Relaxed surfaces of Hf4AsC3 (P63/mmc)

Miller indices refer to the conventional cell with roughly a = 3.3 Å, c = 23.2 Å. A slab's termination, or an adsorbate's site, needn't be the most stable one. Unless it was free, the lattice is the bulk crystal's, which may come from another functional.

A (0001) slab with As2 beyond the crystal's formula (As6C12Hf16), relaxed in r2SCAN:
34
Lattice="3.3639 0 0 0 5.8264 0 0 0 38.0187" pbc="T T F"
As 0 2.586 7.225
As 1.682 4.549 7.244
Hf 0 5.772 9.362
Hf 1.682 2.884 9.466
C 1.682 0.922 10.519
C 0 3.895 10.575
Hf 0 1.915 11.981
Hf 1.682 4.843 11.97
C 1.682 2.889 13.256
C 0 5.811 13.259
Hf 1.682 0.952 14.536
Hf 0 3.866 14.533
C 0 1.922 15.958
C 1.682 4.836 15.956
Hf 1.682 2.894 17.109
Hf 0 5.807 17.108
As 1.682 0.952 19.009
As 0 3.865 19.009
Hf 1.682 2.894 20.91
Hf 0 5.807 20.91
C 0 1.922 22.061
C 1.682 4.836 22.063
Hf 1.682 0.952 23.483
Hf 0 3.866 23.486
C 1.682 2.889 24.763
C 0 5.811 24.76
Hf 0 1.915 26.038
Hf 1.682 4.843 26.048
C 0 3.895 27.444
C 1.682 0.922 27.5
Hf 1.682 2.884 28.553
Hf 0 5.772 28.656
As 0 2.586 30.794
As 1.682 4.549 30.775

A (0001) slab with CHf2 beyond the crystal's formula (As2C7Hf10), relaxed in r2SCAN:
19
Lattice="3.3639 0 0 -1.6819 2.9132 0 0 0 40.5786" pbc="T T F"
Hf 1.682 0.971 7.585
C 0 0 8.696
Hf 0 1.942 10.094
C 1.682 0.971 11.46
Hf 0 0 12.621
As 0 1.942 14.534
Hf 0 0 16.427
C 1.682 0.971 17.591
Hf 0 1.942 19.004
C 0 0 20.289
Hf 1.682 0.971 21.574
C 0 1.942 22.987
Hf 0 0 24.151
As 1.682 0.971 26.045
Hf 0 0 27.957
C 0 1.942 29.119
Hf 1.682 0.971 30.484
C 0 0 31.883
Hf 0 1.942 32.994

A (0001) slab with C3Hf4 beyond the crystal's formula (As2C9Hf12), relaxed in r2SCAN:
23
Lattice="3.3639 0 0 -1.6819 2.9132 0 0 0 45.722" pbc="T T F"
Hf 0 0 7.534
C 0 1.942 8.625
Hf 1.682 0.971 10.08
C 0 0 11.36
Hf 0 1.942 12.629
C 1.682 0.971 14.058
Hf 0 0 15.203
As 0 1.942 17.108
Hf 0 0 19.004
C 1.682 0.971 20.162
Hf 0 1.942 21.578
C 0 0 22.861
Hf 1.682 0.971 24.144
C 0 1.942 25.56
Hf 0 0 26.718
As 1.682 0.971 28.614
Hf 0 0 30.519
C 0 1.942 31.664
Hf 1.682 0.971 33.093
C 0 0 34.362
Hf 0 1.942 35.642
C 1.682 0.971 37.097
Hf 0 0 38.188
